Relaxed structures: P-3m1 Nd2O3(01-11) on P-3m1 La2O3(01-11)

1 cell of Nd2O3(01-11) on 1 of La2O3(01-11), with [2-1-10] along [2-1-10]; the film is strained by +2.2% and +1.7% in the plane and −2.3% along its normal. The learned potential PET-MAD placed the film on the substrate, for up to three pairs of terminations. DFT then relaxed up to 6 Å on each side of the interface, with the rest of the substrate held and the rest of the film rigid, and the same atoms of each slab alone.

The interface (14 La, 14 Nd and 42 O atoms), relaxed in r2SCAN+rVV10:
70
Lattice="3.9241 0 0 1.9621 6.9629 0 0 0 53.76" pbc="T T F"
O 1.96 5.966 6.993
La 3.919 4.836 7.578
O 1.967 2.831 8.003
La 3.922 1.047 8.137
O 3.924 6.905 8.783
O 3.925 4.345 9.851
La 1.961 3.181 10.474
O 3.923 1.306 10.682
La 3.925 6.434 11.064
O 1.964 5.313 11.706
O 1.962 2.653 12.801
La 3.924 1.525 13.468
O 3.924 6.634 13.729
La 1.962 4.781 13.991
O 3.924 3.653 14.658
O 3.924 0.994 15.767
La 3.924 6.83 16.434
O 1.962 4.976 16.695
La 3.924 3.122 16.957
O 1.962 1.995 17.624
O 3.924 6.298 18.733
La 1.962 5.171 19.4
O 3.924 3.317 19.662
La 1.962 1.463 19.923
O 3.924 0.336 20.59
O 1.962 4.66 21.707
La 3.924 3.534 22.377
O 1.962 1.679 22.62
La 1.962 6.791 22.895
O 3.925 5.676 23.573
O 3.924 3 24.667
La 1.962 1.883 25.341
O 3.924 0.028 25.653
La 3.925 5.142 25.889
O 1.963 4.006 26.523
O 1.962 1.369 27.633
Nd 3.924 0.298 28.25
O 3.925 5.363 28.537
Nd 1.963 3.485 28.789
O 3.925 2.401 29.385
O 1.963 6.728 30.493
Nd 3.925 5.644 31.082
O 1.963 3.758 31.358
Nd 3.925 1.869 31.646
O 1.963 0.79 32.234
O 3.925 5.106 33.334
Nd 1.963 4.025 33.925
O 3.925 2.132 34.205
Nd 1.963 0.238 34.486
O 1.963 6.121 35.077
O 1.963 3.462 36.175
Nd 3.925 2.381 36.767
O 1.963 0.488 37.047
Nd 1.963 5.557 37.327
O 3.925 4.477 37.918
O 3.925 1.818 39.016
Nd 1.963 0.737 39.608
O 1.963 5.807 39.888
Nd 3.925 3.913 40.169
O 1.963 2.833 40.76
O 1.965 0.195 41.916
Nd 1.964 6.033 42.526
O 3.924 4.169 42.904
Nd 1.963 2.311 43.131
O 3.926 1.155 43.757
O 1.963 5.55 44.81
Nd 3.924 4.447 45.46
O 1.967 2.661 45.595
Nd 3.921 0.654 46.022
O 3.924 6.486 46.606

The strained slab of P-3m1 Nd2O3(01-11) alone (14 Nd and 21 O atoms), relaxed in r2SCAN+rVV10:
35
Lattice="3.9241 0 0 1.9621 6.9629 0 0 0 33.6" pbc="T T F"
O 1.962 1.51 7.414
Nd 3.924 0.455 8.01
O 3.93 5.292 8.407
Nd 1.963 3.558 8.576
O 3.925 2.462 9.18
O 1.965 6.824 10.216
Nd 3.927 5.713 10.804
O 1.963 3.812 11.049
Nd 3.927 1.926 11.409
O 1.965 0.854 11.999
O 3.926 5.151 13.087
Nd 1.964 4.07 13.678
O 3.926 2.177 13.958
Nd 1.965 0.283 14.239
O 1.964 6.166 14.83
O 1.964 3.507 15.928
Nd 3.926 2.426 16.52
O 1.964 0.533 16.8
Nd 1.965 5.602 17.08
O 3.926 4.522 17.671
O 3.926 1.863 18.769
Nd 1.964 0.782 19.361
O 1.964 5.852 19.641
Nd 3.927 3.958 19.922
O 1.964 2.878 20.513
O 1.966 0.24 21.669
Nd 1.965 6.079 22.279
O 3.925 4.214 22.657
Nd 1.964 2.356 22.884
O 3.928 1.2 23.51
O 1.965 5.595 24.563
Nd 3.925 4.492 25.213
O 1.968 2.706 25.348
Nd 3.922 0.7 25.776
O 3.925 6.531 26.359
